Relaxed structures: In0.6875Al0.3125As/In0.4375Al0.5625Sb on GaSb(110)

Each layer is strained to the substrate's lattice, and an alloy is one quasirandom cell.

Bulk In0.4375Al0.5625Sb, strained in its (110) plane (9 Al, 7 In and 16 Sb atoms), relaxed in r2SCAN+rVV10:
32
Lattice="8.6394 0 0 0 12.218 0 0 0 9.158" pbc="T T T"
In 4.353 0.088 1.112
In 8.605 0.091 1.115
Sb 6.4 4.43 1.146
Sb 2.239 4.529 1.053
Al 4.353 6.085 1.116
In 8.608 6.107 1.114
Sb 6.48 10.559 1.054
Sb 2.159 10.658 1.148
Sb 4.323 7.426 3.436
Sb 4.412 1.496 3.524
Sb 8.548 1.516 3.52
In 2.171 3.117 3.477
Al 6.468 3.105 3.472
Sb 0 7.508 3.529
In 2.185 9.177 3.488
In 6.457 9.184 3.484
Al 4.349 0.071 5.749
Sb 6.476 4.545 5.724
Al 4.35 6.1 5.746
Al 8.607 6.091 5.749
Sb 2.167 10.834 5.727
Al 8.606 0.07 5.752
Sb 2.162 4.648 5.824
Sb 6.468 10.732 5.826
Sb 4.321 1.594 7.913
Sb 8.638 1.613 7.924
Sb 8.549 7.606 7.911
Al 2.171 3.106 7.975
Al 6.469 3.107 7.977
Sb 4.413 7.521 8.004
In 2.184 9.173 7.966
Al 6.458 9.167 7.973

A superlattice of the two layers (28 Al, 32 As, 36 In and 32 Sb atoms), relaxed in r2SCAN:
128
Lattice="8.6394 0 0 0 12.218 0 0 0 34.8755" pbc="T T T"
As 6.483 4.455 0.931
As 2.154 4.521 0.968
In 4.351 6.027 1.045
In 8.606 6.022 0.976
As 2.165 10.668 1.047
In 4.354 12.123 0.998
As 6.473 10.518 1.088
In 8.606 12.127 1.079
As 8.537 7.659 3.04
As 4.324 1.442 3.12
In 2.16 2.967 3.114
In 6.48 2.962 3.119
In 2.161 9.064 3.128
Al 6.487 9.072 3.125
As 4.427 7.611 3.191
As 8.635 1.395 3.27
As 2.266 4.691 5.136
As 6.378 4.667 5.152
Al 4.339 6.133 5.187
In 8.627 6.114 5.168
As 6.585 10.538 5.165
In 4.336 12.028 5.182
Al 8.626 12.059 5.207
As 2.056 10.621 5.271
As 8.63 1.387 7.142
As 4.32 7.702 7.141
As 4.327 1.447 7.231
In 2.16 2.98 7.171
In 6.481 2.97 7.177
As 0.004 7.762 7.233
Al 2.156 9.09 7.211
Al 6.486 9.081 7.201
As 2.172 10.526 9.215
As 6.49 4.523 9.297
As 2.15 4.557 9.291
In 4.339 6.1 9.303
In 8.621 6.092 9.287
As 6.469 10.439 9.293
In 4.342 12.048 9.3
In 8.621 12.049 9.302
As 4.319 1.414 11.403
In 2.16 2.962 11.398
In 6.482 2.954 11.426
As 8.535 7.672 11.387
In 2.161 9.066 11.407
Al 6.484 9.076 11.384
As 0.003 1.352 11.495
As 4.427 7.62 11.504
As 2.265 4.694 13.41
As 6.579 10.545 13.408
As 6.377 4.655 13.465
Al 4.342 6.109 13.482
In 8.623 6.09 13.487
As 2.062 10.623 13.548
In 4.338 12.028 13.495
Al 8.626 12.058 13.476
As 8.632 1.457 15.361
In 2.166 2.992 15.427
Al 6.475 9.041 15.394
As 4.322 1.488 15.508
In 6.472 2.99 15.499
As 4.327 7.642 15.479
As 8.635 7.77 15.528
Al 2.165 9.044 15.451
In 8.627 0.074 17.604
Al 4.332 6.252 17.579
Sb 2.162 10.578 17.616
Sb 6.473 10.554 17.585
In 4.328 0.069 17.698
Sb 2.238 4.65 17.681
In 8.623 6.26 17.687
Sb 6.395 4.601 17.794
Sb 8.551 1.561 20.005
Al 6.47 3.174 20.048
Sb 4.318 7.493 19.974
Sb 4.407 1.555 20.071
In 2.166 3.19 20.071
Sb 0 7.594 20.14
In 2.19 9.254 20.058
In 6.449 9.257 20.065
Al 4.35 0.159 22.315
Al 8.601 0.153 22.278
Sb 6.476 4.591 22.31
Al 8.603 6.144 22.329
Al 4.353 6.154 22.28
Sb 2.168 10.924 22.285
Sb 2.161 4.706 22.421
Sb 6.463 10.815 22.402
Sb 4.32 1.661 24.491
Sb 8.637 1.672 24.474
Sb 4.416 7.589 24.535
Sb 8.546 7.68 24.473
In 2.186 9.243 24.515
Al 2.168 3.167 24.573
Al 6.47 3.166 24.564
Al 6.456 9.242 24.551
In 4.353 0.139 26.835
In 8.603 0.145 26.826
Sb 2.236 4.598 26.802
Al 4.351 6.154 26.808
In 8.608 6.185 26.83
Sb 6.479 10.607 26.814
Sb 6.402 4.507 26.873
Sb 2.157 10.711 26.871
Sb 4.324 7.483 29.132
Sb 4.416 1.564 29.238
Sb 8.545 1.587 29.228
In 2.172 3.184 29.233
Al 6.467 3.176 29.195
Sb 0.001 7.576 29.247
In 2.191 9.242 29.225
In 6.453 9.25 29.272
Al 4.35 6.153 31.432
Al 4.352 0.156 31.468
Al 8.603 0.152 31.463
Sb 6.478 4.589 31.462
Al 8.607 6.148 31.452
Sb 2.165 10.918 31.453
Sb 2.159 4.69 31.605
Sb 6.47 10.809 31.621
Sb 4.415 7.659 33.622
Sb 8.541 7.677 33.6
Sb 4.319 1.639 33.66
Sb 8.638 1.614 33.693
Al 6.483 3.153 33.729
In 2.162 9.273 33.712
Al 2.155 3.169 33.797
Al 6.475 9.284 33.828
